Relaxed structures: Pnma SrCaSi(100) on F-43m CdSe(110)

3 cells of SrCaSi(100) on 5 of CdSe(110), with [011] along [1-11]; the film is strained by +2.3% and −3.8% in the plane and +0.6% along its normal. The learned potential PET-MAD placed the film on the substrate, for up to three pairs of terminations. DFT then relaxed up to 6 Å on each side of the interface, with the rest of the substrate held and the rest of the film rigid, and the same atoms of each slab alone.

The interface (36 Ca, 55 Cd, 55 Se, 36 Si and 36 Sr atoms), relaxed in r2SCAN+rVV10:
218
Lattice="-8.6421 6.1109 0 -4.3211 -12.2218 0 0 0 60.48" pbc="T T F"
Se -6.476 -10.529 6.894
Se -10.797 -4.418 6.894
Se -6.476 -4.418 6.894
Se -2.155 -4.418 6.894
Se -6.476 1.693 6.894
Cd -4.316 -11.743 7.625
Cd -8.637 -5.632 7.625
Cd -4.316 -5.632 7.625
Cd -8.637 0.479 7.625
Cd -4.316 0.479 7.625
Cd -6.477 -9.151 9.118
Cd -10.798 -3.04 9.118
Cd -6.477 -3.04 9.118
Cd -2.156 -3.04 9.118
Cd -6.477 3.071 9.118
Se -8.639 -7.624 9.288
Se -4.318 -7.624 9.288
Se -8.639 -1.513 9.288
Se -4.318 -1.513 9.288
Se -8.639 4.597 9.288
Cd -4.316 -12.181 11.444
Se -6.477 -10.648 11.355
Cd -8.637 -6.07 11.444
Cd -4.316 -6.07 11.444
Se -10.798 -4.537 11.355
Se -6.477 -4.537 11.355
Se -2.156 -4.537 11.355
Cd -8.637 0.041 11.444
Cd -4.316 0.041 11.444
Se -6.477 1.574 11.355
Cd -6.482 -9.166 13.55
Se -8.642 -7.639 13.55
Se -4.321 -7.639 13.55
Cd -10.803 -3.055 13.55
Cd -6.482 -3.055 13.55
Cd -2.16 -3.056 13.55
Se -8.642 -1.528 13.55
Se -4.321 -1.528 13.55
Cd -6.482 3.056 13.55
Se -8.642 4.583 13.55
Cd -8.642 -6.111 15.711
Cd -4.321 -6.111 15.711
Se -10.803 -4.583 15.711
Se -6.482 -4.583 15.711
Se -2.16 -4.583 15.711
Cd -8.642 0 15.711
Cd -4.321 0 15.711
Cd 0 0 15.711
Se -6.482 1.528 15.711
Se -2.16 1.528 15.711
Cd -6.482 -9.166 17.871
Se -8.642 -7.639 17.871
Se -4.321 -7.639 17.871
Cd -10.803 -3.055 17.871
Cd -6.482 -3.055 17.871
Cd -2.16 -3.056 17.871
Se -8.642 -1.528 17.871
Se -4.321 -1.528 17.871
Cd -6.482 3.056 17.871
Se -8.642 4.583 17.871
Cd -8.642 -6.111 20.032
Cd -4.321 -6.111 20.032
Se -10.803 -4.583 20.032
Se -6.482 -4.583 20.032
Se -2.16 -4.583 20.032
Cd -8.642 0 20.032
Cd -4.321 0 20.032
Cd 0 0 20.032
Se -6.482 1.528 20.032
Se -2.16 1.528 20.032
Cd -6.482 -9.166 22.192
Se -8.642 -7.639 22.192
Se -4.321 -7.639 22.192
Cd -10.803 -3.055 22.192
Cd -6.482 -3.055 22.192
Cd -2.16 -3.056 22.192
Se -8.642 -1.528 22.192
Se -4.321 -1.528 22.192
Cd -6.482 3.056 22.192
Se -8.642 4.583 22.192
Se -6.443 -4.738 24.24
Se -10.793 -4.623 24.292
Cd -4.36 -0.035 24.286
Se -6.545 1.467 24.288
Se -6.469 -10.654 24.376
Cd -8.681 -6.212 24.438
Cd -4.168 -6.127 24.391
Se -2.095 -4.523 24.351
Cd -8.691 -0.111 24.45
Cd -8.649 6.083 24.406
Cd -6.006 -8.662 26.207
Cd -6.486 -3.073 26.203
Cd -6.729 3.118 26.297
Cd -10.639 -3.084 26.414
Se -8.591 -7.872 26.51
Cd -2.257 -2.938 26.456
Se -8.541 -1.494 26.687
Se -4.376 -1.303 26.661
Se -8.741 4.704 26.679
Se -3.885 -7.328 26.781
Cd -3.892 1.439 26.895
Se -10.669 -5.196 28.116
Se -6.053 -10.233 28.335
Se -6.297 -4.463 28.476
Se -2.071 -4.328 28.632
Se -6.147 1.741 28.584
Sr -6.66 -1.349 29.212
Cd -0.107 -0.147 29.191
Ca -9.568 -7.721 29.406
Cd -4.073 -5.908 29.448
Cd -8.747 -4.329 29.651
Cd -8.457 1.602 30.037
Sr -3.364 -9.323 30.057
Sr -3.603 1.042 30.37
Ca -2.151 -2.308 30.751
Ca -6.037 -4.11 31.297
Si -4.942 -11.722 31.687
Si -4.49 -6.632 31.935
Si -8.994 -3.344 31.901
Si -4.784 -1.496 31.857
Si -8.984 -8.678 32.118
Ca -10.245 -0.731 32.416
Si -9.089 1.928 32.417
Ca -6.158 -8.983 32.474
Ca -6.256 1.129 32.615
Sr -7.59 4.487 33.352
Sr -8.071 -5.955 33.546
Sr -3.425 -3.813 33.768
Sr -11.5 -3.899 33.979
Sr -2.854 0.064 34.02
Sr -7.13 -1.92 34.101
Ca -8.858 -8.994 35.048
Ca -4.549 -6.901 34.953
Ca -8.807 1.287 35.199
Si -5.93 -9.44 35.723
Si -10.251 -1.292 35.723
Si -5.93 0.745 35.723
Si -10.251 -6.386 35.996
Si -5.929 -4.349 35.996
Si -1.608 -2.312 35.996
Ca -4.519 -12.017 36.693
Ca -8.84 -3.869 36.693
Ca -4.519 -1.832 36.693
Sr -7.124 -7.069 37.71
Sr -2.803 -5.032 37.71
Sr -7.124 3.116 37.71
Sr -3.438 -8.966 38.068
Sr -7.759 -0.818 38.068
Sr -3.438 1.219 38.068
Ca -10.361 -6.056 39.084
Ca -6.04 -4.019 39.084
Ca -1.719 -1.982 39.084
Si -4.632 -11.687 39.782
Si -8.953 -3.539 39.782
Si -4.632 -1.502 39.782
Si -8.955 -8.63 40.051
Si -4.634 -6.593 40.051
Si -8.955 1.555 40.051
Ca -6.043 -9.112 40.748
Ca -10.364 -0.964 40.748
Ca -6.043 1.073 40.748
Sr -7.758 -5.911 41.766
Sr -3.437 -3.874 41.766
Sr -7.758 4.274 41.766
Sr -11.444 -4.012 42.122
Sr -7.123 -1.976 42.122
Sr -2.802 0.061 42.122
Ca -8.843 -8.962 43.14
Ca -4.522 -6.925 43.14
Ca -8.843 1.223 43.14
Si -5.93 -9.44 43.837
Si -10.251 -1.292 43.837
Si -5.93 0.745 43.837
Si -10.251 -6.386 44.11
Si -5.929 -4.349 44.11
Si -1.608 -2.312 44.11
Ca -4.519 -12.017 44.807
Ca -8.84 -3.869 44.807
Ca -4.519 -1.832 44.807
Sr -7.124 -7.069 45.823
Sr -2.803 -5.032 45.823
Sr -7.124 3.116 45.823
Sr -3.438 -8.966 46.181
Sr -7.759 -0.818 46.181
Sr -3.438 1.219 46.181
Ca -10.361 -6.056 47.198
Ca -6.04 -4.019 47.198
Ca -1.719 -1.982 47.198
Si -4.632 -11.687 47.895
Si -8.953 -3.539 47.895
Si -4.632 -1.502 47.895
Si -8.955 -8.63 48.165
Si -4.634 -6.593 48.165
Si -8.955 1.555 48.165
Ca -6.046 -9.105 48.817
Ca -10.367 -0.958 48.817
Ca -6.046 1.079 48.817
Sr -7.749 -5.924 49.889
Sr -3.428 -3.887 49.889
Sr -7.749 4.261 49.889
Sr -11.425 -4.023 50.263
Sr -7.104 -1.986 50.263
Sr -2.783 0.051 50.263
Ca -4.476 -7.047 51.221
Ca -8.797 1.101 51.221
Ca -4.476 3.138 51.221
Si -5.955 -9.465 51.831
Si -10.276 -1.317 51.831
Si -5.955 0.719 51.831
Si -10.162 -6.412 52.373
Si -5.841 -4.375 52.373
Si -1.52 -2.338 52.373
Ca -4.578 -11.815 53.025
Ca -8.899 -3.667 53.025
Ca -4.578 -1.63 53.025
Sr -7.159 -7.013 53.64
Sr -2.838 -4.976 53.64
Sr -7.159 3.172 53.64

The strained slab of Pnma SrCaSi(100) alone (36 Ca, 36 Si and 36 Sr atoms), relaxed in r2SCAN+rVV10:
108
Lattice="-8.6421 6.1109 0 -4.3211 -12.2218 0 0 0 38.4" pbc="T T F"
Sr -3.403 -9.002 7.499
Sr -7.724 -0.854 7.499
Sr -3.404 1.183 7.499
Ca -10.314 -6.244 8.082
Ca -5.993 -4.208 8.083
Ca -1.672 -2.17 8.082
Si -4.736 -11.632 8.771
Si -9.057 -3.484 8.771
Si -4.736 -1.447 8.771
Si -8.944 -8.582 9.308
Si -4.622 -6.546 9.308
Si -8.944 1.603 9.309
Ca -6.107 -8.958 9.9
Ca -10.428 -0.811 9.901
Ca -6.107 1.227 9.901
Sr -7.801 -5.862 10.847
Sr -3.478 -3.825 10.846
Sr -7.8 4.323 10.846
Sr -11.473 -3.969 11.268
Sr -7.15 -1.932 11.268
Sr -2.83 0.105 11.268
Ca -8.863 -8.922 12.302
Ca -4.543 -6.884 12.302
Ca -8.863 1.263 12.302
Si -5.945 -9.419 12.978
Si -10.266 -1.271 12.978
Si -5.945 0.766 12.978
Si -10.265 -6.365 13.251
Si -5.944 -4.328 13.251
Si -1.623 -2.291 13.251
Ca -4.534 -11.996 13.948
Ca -8.854 -3.848 13.948
Ca -4.534 -1.811 13.948
Sr -7.139 -7.048 14.964
Sr -2.818 -5.011 14.964
Sr -7.139 3.137 14.964
Sr -3.452 -8.945 15.322
Sr -7.773 -0.798 15.322
Sr -3.452 1.239 15.322
Ca -10.376 -6.035 16.339
Ca -6.054 -3.998 16.339
Ca -1.733 -1.961 16.339
Si -4.647 -11.666 17.037
Si -8.968 -3.518 17.037
Si -4.647 -1.481 17.037
Si -8.97 -8.61 17.306
Si -4.649 -6.573 17.306
Si -8.97 1.575 17.306
Ca -6.058 -9.091 18.003
Ca -10.379 -0.943 18.003
Ca -6.058 1.094 18.003
Sr -7.773 -5.89 19.021
Sr -3.451 -3.853 19.021
Sr -7.773 4.295 19.021
Sr -11.458 -3.992 19.377
Sr -7.137 -1.955 19.377
Sr -2.816 0.082 19.377
Ca -8.858 -8.941 20.395
Ca -4.537 -6.904 20.395
Ca -8.858 1.244 20.395
Si -5.945 -9.419 21.092
Si -10.266 -1.271 21.092
Si -5.945 0.766 21.092
Si -10.265 -6.365 21.365
Si -5.944 -4.328 21.365
Si -1.623 -2.291 21.365
Ca -4.534 -11.996 22.062
Ca -8.854 -3.848 22.062
Ca -4.534 -1.811 22.062
Sr -7.139 -7.048 23.078
Sr -2.818 -5.011 23.078
Sr -7.139 3.137 23.078
Sr -3.452 -8.945 23.436
Sr -7.773 -0.798 23.436
Sr -3.452 1.239 23.436
Ca -10.376 -6.035 24.453
Ca -6.054 -3.998 24.453
Ca -1.733 -1.961 24.453
Si -4.647 -11.666 25.15
Si -8.968 -3.518 25.15
Si -4.647 -1.481 25.15
Si -8.97 -8.61 25.42
Si -4.649 -6.573 25.42
Si -8.97 1.575 25.42
Ca -6.061 -9.085 26.072
Ca -10.382 -0.937 26.072
Ca -6.061 1.1 26.072
Sr -7.764 -5.904 27.143
Sr -3.443 -3.866 27.143
Sr -7.764 4.281 27.143
Sr -11.439 -4.003 27.518
Sr -7.118 -1.966 27.518
Sr -2.797 0.071 27.518
Ca -4.491 -7.026 28.476
Ca -8.812 1.122 28.476
Ca -4.491 3.159 28.476
Si -5.97 -9.444 29.086
Si -10.29 -1.297 29.086
Si -5.97 0.74 29.086
Si -10.177 -6.391 29.628
Si -5.856 -4.354 29.628
Si -1.535 -2.317 29.628
Ca -4.593 -11.794 30.28
Ca -8.914 -3.647 30.28
Ca -4.593 -1.61 30.28
Sr -7.174 -6.992 30.895
Sr -2.853 -4.955 30.895
Sr -7.174 3.193 30.895
